Relaxed structures: InAs0.5P0.5/In0.25Al0.75As on InP(001)

Each layer is strained to the substrate's lattice, and an alloy is one quasirandom cell.

A superlattice of the two layers (Al17As38In31P10), relaxed in r2SCAN:
96
Lattice="8.3226 0 0 0 8.3226 0 0 0 35.211" pbc="T T T"
In 4.189 0.004 0.734
In 8.292 8.313 0.741
In 0.007 4.172 0.785
In 4.154 4.158 0.81
P 2.076 4.171 2.268
As 2.084 8.317 2.271
As 6.236 8.312 2.341
As 6.246 4.171 2.356
In 2.078 2.131 3.786
In 2.114 6.196 3.819
In 6.245 2.077 3.884
In 6.203 6.245 3.919
As 0.031 2.097 5.402
As 4.131 2.096 5.396
As 0.027 6.228 5.394
P 4.128 6.225 5.378
In 4.153 4.211 6.931
In 0.056 8.321 6.936
In 4.107 8.272 6.88
In 0.006 4.166 6.986
P 2.096 4.177 8.43
P 6.225 4.18 8.421
P 2.099 8.306 8.429
As 6.227 8.308 8.416
In 2.124 2.08 9.867
In 6.197 2.126 9.915
In 2.081 6.242 9.915
In 6.244 6.2 9.963
As 0.018 2.093 11.417
P 4.141 2.088 11.401
P 0.02 6.228 11.411
P 4.144 6.236 11.399
In 4.105 4.164 12.869
In 0.009 8.272 12.914
In 4.153 8.322 12.855
In 0.061 4.211 12.954
P 2.121 4.183 14.449
As 6.209 4.181 14.394
As 6.221 8.304 14.439
As 2.103 8.305 14.474
In 6.217 2.101 15.946
In 2.111 2.137 15.954
In 2.163 6.189 16.014
In 6.165 6.221 16.004
As 8.312 2.191 17.477
As 8.31 6.131 17.477
As 4.177 2.086 17.577
P 4.179 6.234 17.603
In 8.282 0 18.901
Al 4.196 4.197 18.888
Al 8.282 4.163 18.914
Al 4.193 8.285 18.879
As 2.084 4.166 20.164
As 2.184 8.318 20.249
As 6.23 4.159 20.338
As 6.132 0.002 20.409
Al 6.225 6.229 21.731
In 2.102 2.103 21.759
Al 6.216 2.094 21.758
In 2.095 6.22 21.766
As 8.223 2.079 23.208
As 4.28 6.232 23.216
As 8.205 6.242 23.186
As 4.26 2.088 23.25
Al 8.271 4.175 24.544
Al 8.275 8.308 24.548
Al 4.206 4.176 24.555
Al 4.208 8.305 24.561
As 2.086 4.258 25.815
As 2.079 8.225 25.839
As 6.245 -0.001 25.975
As 6.231 4.161 25.951
In 2.104 2.092 27.303
Al 6.229 2.094 27.307
Al 2.098 6.227 27.293
Al 6.231 6.227 27.305
As 8.315 6.145 28.614
As 8.216 2.175 28.707
As 4.178 6.243 28.699
As 4.279 2.077 28.789
Al 4.21 4.178 30.096
Al 8.274 4.182 30.095
Al 4.219 8.304 30.108
In 8.262 8.298 30.111
As 2.079 4.161 31.336
As 2.181 0.001 31.435
As 6.241 4.181 31.55
As 6.138 8.308 31.664
In 2.087 2.108 32.948
In 2.099 6.216 32.943
Al 6.229 2.112 32.963
Al 6.223 6.214 32.984
As 4.254 2.114 34.41
As 8.226 2.095 34.395
As 4.25 6.21 34.424
As 8.235 6.227 34.382
